Relaxed surfaces of Fe7WC (I-4m2)

Miller indices refer to the conventional cell with roughly a = 5.8 Å, c = 6.3 Å. A slab's termination, or an adsorbate's site, needn't be the most stable one. Unless it was free, the lattice is the bulk crystal's, which may come from another functional.

A (101) slab (6 C, 42 Fe and 6 W atoms, net moment 98.2 μB), relaxed in r2SCAN with the first 20 atoms held:
54
Lattice="5.1222 0 0 1.3598 9.5284 0 0 0 27.4101" pbc="T T F"
C 1.36 2.559 11.593
C 4.601 7.324 11.593
Fe 3.921 0.817 12.649
Fe 1.36 0.887 12.607
Fe 2.915 3.174 12.607
Fe 2.04 5.581 12.649
Fe 4.601 5.652 12.607
Fe 6.156 7.938 12.607
Fe 5.363 3.32 12.849
Fe 3.482 8.085 12.849
Fe 3.838 4.358 14.561
Fe 1.957 9.122 14.561
Fe 4.601 2.027 14.803
W 2.04 2.097 14.761
Fe 1.164 4.505 14.803
Fe 2.72 6.791 14.803
W 5.281 6.861 14.761
Fe 4.405 9.269 14.803
C 4.601 0.355 15.817
C 2.72 5.119 15.817
C 2.077 9.034 8.29
Fe 1.827 0.987 8.358
Fe 3.212 3.103 8.4
Fe 4.713 5.441 8.403
Fe 6.124 7.53 8.352
Fe 0.647 3.148 8.521
Fe 3.678 7.836 8.501
Fe 4.247 0.678 8.574
Fe 2.196 5.393 8.602
Fe 2.545 1.82 10.386
Fe 5.694 6.514 10.38
W 2.042 9.063 10.417
W 3.927 4.295 10.486
Fe 4.612 8.989 10.536
Fe 4.96 1.952 10.565
Fe 1.367 4.24 10.605
Fe 3.016 6.684 10.587
Fe 1.036 0.981 16.848
Fe 2.702 3.459 16.841
Fe 5.283 3.372 16.857
Fe 4.228 5.741 16.883
Fe 3.415 8.131 16.928
Fe 5.947 8.226 16.906
Fe 3.485 1.163 17.032
Fe 1.52 5.872 17.02
Fe 1.89 2.273 18.839
W 3.44 4.521 18.931
Fe 4.916 7.011 18.919
Fe 4.521 2.268 18.977
Fe 0.83 4.57 18.975
W 1.817 9.378 18.959
Fe 3.1 0.082 19.057
Fe 2.264 6.693 19.058
C 3.347 8.157 19.413

A (101) slab (3 C, 21 Fe and 3 W atoms, net moment 48.2 μB), relaxed in r2SCAN with the first 9 atoms held:
27
Lattice="5.1222 0 0 1.8812 4.7642 0 0 0 26.3968" pbc="T T F"
C 3.241 2.205 11.593
Fe 4.796 1.591 12.607
Fe 3.241 3.877 12.607
Fe 5.802 3.947 12.649
Fe 2.123 1.444 12.849
Fe 0.597 0.406 14.561
Fe 3.046 0.259 14.803
Fe 1.36 2.737 14.803
W 3.921 2.667 14.761
C 0.709 0.483 8.218
Fe 4.866 1.958 8.42
Fe 3.608 3.807 8.42
Fe 2.371 1.613 8.467
Fe 6.083 4.138 8.533
W 0.702 0.478 10.42
Fe 4.414 3.003 10.446
Fe 3.272 0.549 10.544
Fe 1.712 2.841 10.544
C 6.474 4.404 15.82
Fe 4.606 1.314 16.849
Fe 2.913 3.801 16.849
Fe 2.058 1.4 16.869
Fe 5.348 3.638 17.065
Fe 3.756 2.555 18.841
W 0.254 0.173 18.92
Fe 2.802 0.223 18.971
Fe 1.236 2.524 18.971

A (110) slab (3 C, 21 Fe and 3 W atoms, net moment 48.3 μB), relaxed in r2SCAN with the first 9 atoms held:
27
Lattice="5.1222 0 0 -1.3598 4.9384 0 0 0 25.0081" pbc="T T F"
C 0 0 11.444
Fe 3.567 1.185 11.444
Fe 1.118 1.468 11.444
Fe 2.644 3.47 11.444
Fe 0.195 3.754 11.444
Fe 0 0 13.399
Fe 2.561 0 13.482
W -0.68 2.469 13.482
Fe 1.881 2.469 13.564
C 1.881 2.469 7.074
Fe 3.446 1.354 7.426
Fe 0.317 3.585 7.426
Fe 0.79 1.006 7.469
Fe 2.973 3.932 7.469
Fe 1.881 2.469 9.341
W 2.561 0 9.352
Fe -0.68 2.469 9.399
Fe 0 0 9.499
Fe 0.751 1.007 15.511
Fe 3.419 1.264 15.544
C 1.881 2.469 15.519
Fe 0.343 3.674 15.544
Fe 3.012 3.932 15.511
W 2.561 0 17.544
Fe -0.68 2.469 17.503
Fe 1.881 2.469 17.48
Fe 0 0 17.621

A (103) slab (6 C, 42 Fe and 6 W atoms, net moment 95.8 μB), relaxed in r2SCAN with the first 18 atoms held:
54
Lattice="5.7621 0 0 2.881 9.1836 0 0 0 25.452" pbc="T T F"
Fe 1.382 3.4 11.285
Fe 4.38 3.4 11.285
Fe 2.881 8.046 11.265
Fe 5.762 8.145 11.541
C 5.762 2.098 11.752
Fe 2.881 5.235 11.963
Fe 1.382 0.797 12.219
Fe 4.38 0.797 12.219
W 5.762 5.335 12.239
Fe 2.881 2.623 13.213
Fe 4.263 7.16 13.233
Fe 7.261 7.16 13.233
Fe 5.762 2.722 13.489
C 2.881 5.859 13.7
Fe 5.762 8.996 13.911
Fe 1.499 4.558 14.167
Fe 4.263 4.558 14.167
W 2.881 9.095 14.187
Fe 2.881 0.562 7.635
C 2.881 3.671 7.599
Fe 4.262 5.037 7.569
Fe 7.262 5.037 7.569
Fe 5.762 0.509 7.704
Fe 5.762 6.914 8.042
W 2.881 7.009 8.349
Fe 1.51 2.519 8.364
Fe 4.252 2.519 8.364
Fe 5.762 4.314 9.374
Fe 4.377 8.823 9.387
Fe 7.147 8.823 9.387
Fe 2.881 4.344 9.535
C 5.762 7.507 9.792
Fe 5.762 1.496 10.014
W 2.881 1.606 10.286
Fe 4.363 6.226 10.267
Fe 7.161 6.226 10.267
Fe 1.488 1.733 15.135
Fe 4.274 1.733 15.135
Fe 5.762 6.352 15.151
Fe 2.881 6.45 15.453
C 2.881 0.489 15.645
Fe 5.762 3.609 15.939
W 2.881 3.628 16.145
Fe 4.396 8.294 16.08
Fe 7.128 8.294 16.08
Fe 5.762 0.895 17.015
Fe 4.421 5.421 17.11
Fe 7.103 5.421 17.11
Fe 2.881 0.871 17.454
Fe 2.881 7.371 17.76
Fe 1.347 2.857 17.902
Fe 4.415 2.857 17.902
C 5.762 4.249 17.89
W 5.762 7.491 17.889

A (001) slab (4 C, 28 Fe and 4 W atoms, net moment 64.1 μB), relaxed in r2SCAN with the first 18 atoms held:
36
Lattice="5.7621 0 0 0 5.7621 0 0 0 25.898" pbc="T T F"
Fe 2.881 2.881 10.474
W 2.881 0 10.768
Fe 0 2.881 10.768
Fe 0 0 11.061
Fe 1.499 1.499 12.32
Fe 4.263 1.499 12.32
C 2.881 2.881 12.32
Fe 1.499 4.263 12.32
Fe 4.263 4.263 12.32
Fe 0 0 13.578
Fe 2.881 0 13.872
W 0 2.881 13.872
Fe 2.881 2.881 14.165
C 0 0 15.424
Fe 1.382 1.382 15.424
Fe 4.38 1.382 15.424
Fe 1.382 4.38 15.424
Fe 4.38 4.38 15.424
Fe 0 0 7.324
Fe 2.881 0 7.848
W 0 2.881 7.783
Fe 2.881 2.881 7.936
C 0 0 9.173
Fe 1.377 1.395 9.214
Fe 4.385 1.395 9.214
Fe 1.377 4.367 9.214
Fe 4.385 4.367 9.214
Fe 2.881 2.881 16.746
Fe 0 2.881 16.912
W 2.881 0 17.002
Fe 0 0 17.275
Fe 1.508 1.576 18.385
Fe 4.254 1.576 18.385
Fe 1.508 4.186 18.385
Fe 4.254 4.186 18.385
C 2.881 2.881 18.788

A (312) slab (7 C, 49 Fe and 7 W atoms, net moment 114.8 μB), relaxed in r2SCAN with the first 22 atoms held:
63
Lattice="5.1222 0 0 -2.7195 12.8044 0 0 0 25.8665" pbc="T T F"
Fe 1.118 6.318 11.213
Fe 2.077 12.579 11.33
Fe 3.567 6.1 11.394
Fe -0.597 12.36 11.51
Fe 3.241 1.933 12.084
Fe 0.68 1.985 12.148
C 0 5.186 12.148
W -0.68 8.387 12.148
Fe 1.881 8.439 12.211
Fe -2.123 10.816 12.785
Fe 1.555 4.272 12.902
Fe 0.326 10.597 12.965
Fe 4.004 4.054 13.082
W 3.921 0.08 13.719
Fe 0 6.43 13.656
Fe 2.561 6.482 13.719
C 1.881 9.684 13.719
Fe 1.36 0.132 13.782
Fe 2.478 2.509 14.356
Fe -0.195 2.291 14.536
Fe -1.686 8.77 14.473
Fe 0.763 8.551 14.653
Fe -0.121 1.302 7.505
Fe 2.406 1.264 7.611
Fe 3.433 3.507 8.247
Fe -0.324 10.255 8.162
Fe 0.887 3.473 8.357
Fe 2.129 9.933 8.46
C -1.395 8.876 8.77
W -2.014 12.2 8.926
Fe 1.783 5.752 8.995
Fe -0.763 5.739 9.077
Fe 0.584 12.243 9.087
Fe 4.385 1.831 9.688
Fe 0.187 8.055 9.676
Fe 1.691 1.607 9.854
Fe 2.691 7.871 9.925
W 2.567 3.922 10.531
Fe -1.34 10.232 10.492
C 3.25 0.685 10.58
Fe 0.013 3.945 10.641
Fe 1.196 10.274 10.593
C 1.334 1.376 15.266
W 0.678 4.603 15.302
Fe 3.221 4.653 15.349
Fe 1.867 10.873 15.309
Fe -0.656 10.988 15.342
Fe -0.806 6.95 15.98
Fe 0.135 0.257 16.122
Fe 2.834 0.46 16.122
Fe 1.752 6.793 16.22
Fe 1.254 2.583 16.779
Fe 3.877 2.732 16.814
W 2.907 9.185 16.868
Fe 0.444 8.866 16.954
C 3.26 5.937 17.141
Fe -0.28 4.916 17.475
Fe 0.912 11.38 17.582
Fe 2.198 4.509 17.729
C -0.678 10.167 17.693
Fe -1.694 11.72 17.79
Fe 4.677 0.923 18.311
W 2.228 1.052 18.354
